Relaxed structures: P2/c GdTaO4(001) on Pna21 MgSiN2(010)

1 cell of GdTaO4(001) on 1 of MgSiN2(010), with [100] along [001]; the film is strained by −3.2% and −3.7% in the plane and +2.7% along its normal. The learned potential PET-MAD placed the film on the substrate, for up to three pairs of terminations. DFT then relaxed up to 6 Å on each side of the interface, with the rest of the substrate held and the rest of the film rigid, and the same atoms of each slab alone.

The interface (7 Gd, 12 Mg, 24 N, 28 O, 12 Si and 7 Ta atoms), relaxed in r2SCAN+rVV10:
90
Lattice="4.9739 0 0 0 5.2609 0 0 0 50.4" pbc="T T F"
N 0.668 2.891 6.548
Mg 4.923 4.757 6.703
Si 2.206 3.144 7.027
N 2.91 4.677 6.969
N 2.884 2.048 8.151
Si 2.416 0.367 8.336
Mg 4.939 2.175 8.32
N 0.69 0.256 8.522
N 3.176 5.019 9.775
Mg 2.484 3.079 9.974
Si 4.907 4.893 9.955
N 0.373 3.203 10.149
N 0.381 0.576 11.368
Mg 2.485 0.441 11.582
Si 4.909 2.261 11.566
N 3.18 2.373 11.758
N 0.694 2.888 12.99
Si 2.422 3 13.183
Mg 4.971 4.82 13.166
N 2.87 4.688 13.375
N 2.87 2.057 14.595
Si 2.422 0.37 14.788
Mg 4.971 2.189 14.805
N 0.694 0.257 14.98
N 3.18 5.004 16.213
Mg 2.485 3.072 16.389
Si 4.909 4.891 16.405
N 0.383 3.204 16.598
N 0.383 0.573 17.818
Mg 2.485 0.441 18.028
Si 4.909 2.261 18.011
N 3.18 2.373 18.203
N 0.694 2.888 19.436
Si 2.423 2.999 19.629
Mg 4.971 4.816 19.61
N 2.869 4.687 19.807
N 2.868 2.058 21.046
Si 2.426 0.365 21.218
Mg 0.002 2.18 21.247
N 0.7 0.245 21.428
N 3.193 4.984 22.624
Mg 2.493 3.073 22.876
Si 4.912 4.876 22.855
N 0.389 3.192 23.046
N 0.382 0.548 24.261
Mg 2.46 0.487 24.355
Si 4.885 2.218 24.4
N 3.196 2.347 24.698
O 0.721 2.685 25.787
O 2.842 4.768 25.934
Ta 2.545 3.017 26.574
Gd 0.015 0.052 26.744
O 3.657 1.759 27.425
O 1.248 3.672 27.978
O 3.622 4.203 28.218
O 1.158 0.956 28.456
Gd 4.731 2.541 29.375
Ta 2.226 4.96 29.373
O 3.366 0.916 30.199
O 0.919 4.246 30.619
O 3.257 3.627 30.864
O 0.814 1.681 31.253
Gd 4.439 0.059 32.094
Ta 1.953 2.869 32.094
O 3.086 1.676 32.935
O 0.636 3.616 33.335
O 2.968 4.233 33.569
O 0.517 0.911 33.968
Gd 4.138 2.531 34.809
Ta 1.651 4.981 34.81
O 2.785 0.913 35.651
O 0.335 4.236 36.05
O 2.668 3.617 36.285
O 0.215 1.681 36.684
Gd 3.84 0.059 37.526
Ta 1.354 2.869 37.525
O 2.487 1.676 38.366
O 0.047 3.68 38.7
O 2.408 4.226 39.034
O 4.938 0.982 39.357
Gd 3.583 2.567 40.222
Ta 1.095 5.052 40.208
O 2.19 0.996 41.127
O 4.783 4.191 41.298
O 2.236 3.704 41.831
O 4.603 1.64 42.127
Gd 3.428 0.028 42.924
Ta 0.947 2.732 42.902
O 2.01 1.575 43.857
O 0.049 3.948 43.95

The strained slab of P2/c GdTaO4(001) alone (7 Gd, 28 O and 7 Ta atoms), relaxed in r2SCAN+rVV10:
42
Lattice="4.9739 0 0 0 5.2609 0 0 0 32" pbc="T T F"
O 3.224 3.909 6.82
O 1.315 1.571 6.897
Gd 4.888 5.233 7.785
Ta 2.378 2.688 7.894
O 3.715 1.585 8.627
O 1.085 3.666 8.96
O 3.506 4.135 9.468
O 1.177 0.962 9.621
Gd 4.721 2.515 10.558
Ta 2.227 4.995 10.569
O 3.346 0.925 11.431
O 0.917 4.192 11.751
O 3.271 3.619 12.092
O 0.834 1.639 12.444
Gd 4.459 0.017 13.285
Ta 1.974 2.827 13.284
O 3.107 1.634 14.125
O 0.657 3.574 14.526
O 2.989 4.191 14.759
O 0.537 0.869 15.159
Gd 4.159 2.489 15.999
Ta 1.671 4.939 16.001
O 2.806 0.87 16.841
O 0.356 4.194 17.241
O 2.689 3.575 17.476
O 0.235 1.639 17.875
Gd 3.86 0.017 18.716
Ta 1.375 2.827 18.716
O 2.508 1.634 19.557
O 0.068 3.638 19.89
O 2.429 4.184 20.224
O 4.959 0.94 20.548
Gd 3.604 2.525 21.413
Ta 1.116 5.01 21.398
O 2.211 0.954 22.317
O 4.803 4.149 22.489
O 2.257 3.662 23.021
O 4.623 1.598 23.318
Ta 0.967 2.69 24.093
Gd 3.449 5.247 24.115
O 2.03 1.533 25.047
O 0.07 3.906 25.141

The interface (7 Gd, 12 Mg, 24 N, 28 O, 12 Si and 7 Ta atoms), relaxed in r2SCAN+rVV10:
90
Lattice="4.9739 0 0 0 5.2609 0 0 0 50.4" pbc="T T F"
N 2.893 2.103 6.536
Mg 4.916 2.171 6.693
N 0.722 0.272 6.932
Si 2.347 0.647 7.029
N 3.202 4.99 8.16
Mg 2.475 3.116 8.27
Si 4.932 4.886 8.332
N 0.377 3.203 8.513
N 0.383 0.575 9.752
Si 4.906 2.266 9.93
Mg 2.491 0.452 9.994
N 3.179 2.385 10.123
N 0.697 2.888 11.357
Mg 4.971 4.82 11.535
Si 2.422 3 11.552
N 2.87 4.688 11.745
N 2.87 2.057 12.965
Si 2.422 0.37 13.157
Mg 4.971 2.189 13.174
N 0.694 0.257 13.35
N 3.18 5.004 14.582
Mg 2.485 3.072 14.758
Si 4.909 4.891 14.775
N 0.383 3.204 14.967
N 0.383 0.573 16.187
Mg 2.485 0.441 16.397
Si 4.909 2.261 16.38
N 3.18 2.373 16.572
N 0.694 2.888 17.805
Si 2.422 3 17.997
Mg 4.971 4.82 17.98
N 2.87 4.688 18.19
N 2.87 2.057 19.41
Si 2.422 0.371 19.604
Mg 4.971 2.19 19.623
N 0.692 0.257 19.787
N 3.177 5.011 21.033
Mg 2.482 3.077 21.193
Si 4.906 4.895 21.209
N 0.384 3.212 21.42
N 0.388 0.584 22.608
Si 4.91 2.263 22.834
Mg 2.482 0.448 22.879
N 3.178 2.378 22.998
N 0.682 2.859 24.276
Mg 4.943 4.827 24.332
Si 2.398 3.056 24.374
N 2.896 4.684 24.69
O 2.856 2.097 25.693
O 0.643 5.028 26.108
Ta 2.373 0.371 26.572
Gd 4.874 2.863 26.765
O 3.357 4.384 27.51
O 1.152 1.267 27.931
O 3.491 1.68 28.16
O 0.958 3.722 28.56
Gd 4.62 0.093 29.375
Ta 2.135 2.494 29.359
O 3.264 3.719 30.196
O 0.825 1.778 30.609
O 3.159 1.176 30.855
O 0.709 4.494 31.249
Ta 1.848 0.421 32.09
Gd 4.334 2.872 32.09
O 2.981 4.489 32.931
O 0.531 1.168 33.331
O 2.864 1.784 33.565
O 0.412 3.724 33.964
Gd 4.034 0.082 34.805
Ta 1.546 2.532 34.806
O 2.681 3.725 35.647
O 0.23 1.787 36.047
O 2.564 1.169 36.281
O 0.11 4.494 36.68
Ta 1.249 0.421 37.521
Gd 3.735 2.872 37.522
O 2.382 4.489 38.362
O 4.916 1.231 38.696
O 2.303 1.777 39.03
O 4.834 3.794 39.353
Gd 3.479 0.119 40.218
Ta 0.99 2.603 40.204
O 2.086 3.808 41.123
O 4.678 1.743 41.294
O 2.131 1.256 41.827
O 4.498 4.452 42.123
Ta 0.842 0.284 42.898
Gd 3.324 2.84 42.92
O 4.918 1.5 43.946
O 1.905 4.387 43.853
